Relaxed crystal structures

Tl3AsS3 (Cm), relaxed in r2SCAN+rVV10:
{"group": "Cm", "cell": {"a": 14.056, "b": 4.154, "c": 7.147, "beta": 104.62}, "sites": [["Tl", "2a", 0, 0, 0], ["Tl", "2a", 0.2125, 0, 0.7684], ["Tl", "2a", 0.4646, 0, 0.4798], ["As", "2a", 0.4074, 0, 0.8022], ["S", "2a", 0.1806, 0, 0.0946], ["S", "2a", 0.6546, 0, 0.5421], ["S", "2a", 0.9041, 0, 0.2686]]}

In3AsSe3 (Cm), relaxed in r2SCAN+rVV10:
{"group": "Cm", "cell": {"a": 13.842, "b": 4.151, "c": 7.222, "beta": 100.05}, "sites": [["In", "2a", 0, 0, 0], ["In", "2a", 0.2285, 0, 0.7639], ["In", "2a", 0.488, 0, 0.4961], ["As", "2a", 0.4215, 0, 0.8107], ["Se", "2a", 0.1847, 0, 0.0887], ["Se", "2a", 0.6791, 0, 0.5337], ["Se", "2a", 0.9121, 0, 0.2988]]}

In3PS3 (Cm), relaxed in r2SCAN+rVV10:
{"group": "Cm", "cell": {"a": 13.399, "b": 4.012, "c": 6.969, "beta": 100.94}, "sites": [["In", "2a", 0, 0, 0], ["In", "2a", 0.2271, 0, 0.7664], ["In", "2a", 0.484, 0, 0.4946], ["P", "2a", 0.4194, 0, 0.8095], ["S", "2a", 0.1822, 0, 0.0843], ["S", "2a", 0.6731, 0, 0.5455], ["S", "2a", 0.9168, 0, 0.2974]]}

In3AsS3 (R3m), relaxed in r2SCAN+rVV10:
{"group": "R3m", "cell": {"a": 9.218, "c": 7.215}, "sites": [["In", "9b", 0.1238, 0.8762, 0], ["As", "3a", 0, 0, 0.5353], ["S", "9b", 0.1271, 0.8729, 0.3947]]}

Tl3AsSe3 (Cm), relaxed in r2SCAN+rVV10:
{"group": "Cm", "cell": {"a": 14.138, "b": 4.243, "c": 7.307, "beta": 101.09}, "sites": [["Tl", "2a", 0, 0, 0], ["Tl", "2a", 0.2249, 0, 0.762], ["Tl", "2a", 0.4822, 0, 0.492], ["As", "2a", 0.4194, 0, 0.81], ["Se", "2a", 0.1863, 0, 0.0959], ["Se", "2a", 0.6754, 0, 0.5229], ["Se", "2a", 0.9033, 0, 0.2885]]}

In3AsSe3 (R3m), relaxed in r2SCAN+rVV10:
{"group": "R3m", "cell": {"a": 9.47, "c": 7.455}, "sites": [["In", "9b", 0.1221, 0.8779, 0], ["As", "3a", 0, 0, 0.5423], ["Se", "9b", 0.1316, 0.8684, 0.3975]]}
